Relaxed surfaces of Mn2FeSn3 (Cmmm)

Miller indices refer to the conventional cell with roughly a = 5.3 Å, b = 9.2 Å, c = 4.5 Å. A slab's termination, or an adsorbate's site, needn't be the most stable one. Unless it was free, the lattice is the bulk crystal's, which may come from another functional.

A (001) slab (6 Fe, 12 Mn and 18 Sn atoms), relaxed in r2SCAN with the first 12 atoms held:
36
Lattice="5.3881 0 0 -0.008 9.4233 0 0 0 25.7042" pbc="T T F"
Sn 1.277 0.797 11.71
Sn 1.332 3.924 11.71
Sn 3.967 5.509 11.71
Sn 4.022 8.636 11.71
Mn 2.691 0.02 13.995
Mn 1.412 2.383 13.995
Sn 4.099 2.36 13.995
Fe 2.647 4.651 13.995
Mn 5.381 4.732 13.995
Sn 1.401 7.072 13.995
Mn 4.102 7.094 13.995
Fe 5.337 9.362 13.995
Sn 1.269 0.767 7.081
Sn 1.328 3.919 7.054
Sn 3.959 5.479 7.081
Sn 4.018 8.631 7.054
Sn 4.097 2.361 9.337
Sn 1.399 7.072 9.337
Mn 2.684 0.023 9.413
Mn 1.406 2.368 9.412
Fe 2.65 4.656 9.448
Mn 5.374 4.734 9.413
Mn 4.096 7.079 9.412
Fe 5.34 9.367 9.448
Sn 1.291 0.795 16.268
Sn 1.315 3.932 16.279
Sn 3.981 5.507 16.268
Sn 4.005 8.643 16.279
Fe 2.637 4.669 18.493
Fe 5.327 9.381 18.493
Mn 2.712 0.028 18.694
Mn 1.379 2.343 18.653
Mn 0.014 4.74 18.694
Mn 4.069 7.055 18.653
Sn 4.056 2.428 19.075
Sn 1.357 7.139 19.075

A (010) slab (6 Fe, 12 Mn and 18 Sn atoms), relaxed in r2SCAN with the first 12 atoms held:
36
Lattice="7.0966 0 0 -1.2115 6.9924 0 0 0 26.8574" pbc="T T F"
Sn -0.534 3.436 11.816
Sn 2.409 6.932 11.816
Mn 6.093 0.844 12.72
Mn 4.038 2.574 12.656
Mn 1.939 4.341 12.72
Mn -0.116 6.07 12.656
Sn 1.521 1.706 13.418
Sn 4.464 5.202 13.418
Fe 2.975 3.469 14.92
Fe -1.179 6.965 14.92
Sn 5.057 1.717 15.042
Sn 0.902 5.213 15.042
Sn 1.51 1.716 7.152
Sn 4.452 5.212 7.152
Mn 6.129 0.814 8.029
Mn 3.983 2.621 8.023
Mn 1.975 4.31 8.029
Mn -0.171 6.117 8.023
Sn -0.565 3.462 8.701
Sn 2.378 6.958 8.701
Fe 5.034 1.736 10.239
Fe 0.879 5.233 10.239
Sn 2.965 3.478 10.393
Sn -1.189 6.974 10.393
Sn 1.587 1.651 16.53
Sn 4.529 5.147 16.53
Mn 6.151 0.796 17.319
Mn 1.997 4.292 17.319
Mn 4.05 2.564 17.395
Mn -0.104 6.06 17.395
Sn -0.524 3.428 18.261
Sn 2.418 6.924 18.261
Fe 5.109 1.673 19.476
Fe 0.955 5.169 19.476
Sn 3.016 3.434 19.765
Sn -1.138 6.93 19.765

A (110) slab (6 Fe, 12 Mn and 18 Sn atoms), relaxed in r2SCAN with the first 12 atoms held:
36
Lattice="7.0935 0 0 -1.2059 6.9903 0 0 0 26.8167" pbc="T T F"
Sn 0.371 2.675 11.819
Sn 3.315 6.17 11.819
Fe 6.974 0.101 12.601
Fe 2.824 3.596 12.601
Mn 4.999 1.764 12.652
Mn 0.849 5.26 12.652
Sn 2.423 0.947 13.322
Sn 5.366 4.442 13.322
Mn 3.914 2.678 14.934
Mn -0.235 6.173 14.934
Sn 6.003 0.918 14.997
Sn 1.853 4.414 14.997
Sn 2.548 0.841 7.121
Sn 5.492 4.337 7.121
Mn 2.977 3.467 7.889
Mn -1.173 6.962 7.889
Fe 4.957 1.8 7.985
Fe 0.807 5.295 7.985
Sn 0.428 2.627 8.564
Sn 3.372 6.122 8.564
Mn 6.015 0.908 10.251
Sn 3.951 2.646 10.33
Mn 1.866 4.403 10.251
Sn -0.198 6.142 10.33
Sn 2.401 0.965 16.51
Sn 5.345 4.46 16.51
Fe 4.857 1.884 17.288
Fe 0.707 5.379 17.288
Mn 7.038 0.047 17.373
Mn 2.888 3.542 17.373
Sn 0.279 2.752 18.022
Sn 3.223 6.247 18.022
Mn 5.951 0.962 19.626
Mn 1.801 4.457 19.626
Sn 3.916 2.676 19.753
Sn -0.233 6.171 19.753

A (041) slab (10 Fe, 20 Mn and 30 Sn atoms), relaxed in r2SCAN with the first 16 atoms held:
60
Lattice="10.6095 0 0 -2.7405 10.5075 0 0 0 23.2606" pbc="T T F"
Sn 2.52 3.365 9.877
Sn 1.149 8.619 9.877
Sn 2.492 0.582 11.303
Sn 1.121 5.836 11.303
Fe 9.095 5.172 11.599
Fe 7.725 10.425 11.599
Mn 4.42 2.508 11.723
Sn 9.728 2.526 11.708
Mn 3.77 5.114 11.665
Mn 3.049 7.762 11.723
Sn 8.357 7.779 11.708
Mn 2.4 10.368 11.665
Sn 6.456 4.392 11.958
Sn 5.086 9.646 11.958
Sn 6.428 1.609 13.384
Sn 5.058 6.863 13.384
Sn 3.782 3.616 7.112
Sn 2.412 8.87 7.112
Sn 1.833 0.461 7.423
Sn 0.463 5.715 7.423
Mn 7.11 0.448 7.51
Mn 6.437 3.015 7.522
Mn 5.74 5.702 7.51
Mn 5.066 8.268 7.522
Sn 9.231 2.361 7.614
Fe 1.209 3.129 7.551
Sn 7.861 7.615 7.614
Fe -0.162 8.383 7.551
Sn 7.823 4.813 9.157
Sn 6.453 10.066 9.157
Fe 5.166 4.134 9.519
Fe 3.795 9.387 9.519
Mn 0.47 1.486 9.611
Sn 5.712 1.461 9.593
Mn -0.163 4.09 9.578
Mn -0.9 6.74 9.611
Sn 4.342 6.714 9.593
Mn -1.533 9.344 9.578
Fe 3.786 0.928 13.668
Fe 2.416 6.181 13.668
Mn 9.098 0.882 13.753
Mn 8.361 3.534 13.82
Mn 7.728 6.136 13.753
Mn 6.991 8.788 13.82
Sn 3.184 3.589 13.872
Sn 1.814 8.843 13.872
Sn 1.134 0.114 14.076
Sn -0.236 5.368 14.076
Fe 7.7 1.929 15.676
Sn -0.312 2.563 15.681
Fe 6.33 7.182 15.676
Sn -1.683 7.817 15.681
Mn 2.468 1.837 15.801
Mn 1.098 7.091 15.801
Mn 1.663 4.509 15.917
Sn 6.866 4.533 15.905
Mn 0.293 9.763 15.917
Sn 5.495 9.787 15.905
Sn 5.226 0.885 16.123
Sn 3.855 6.138 16.123
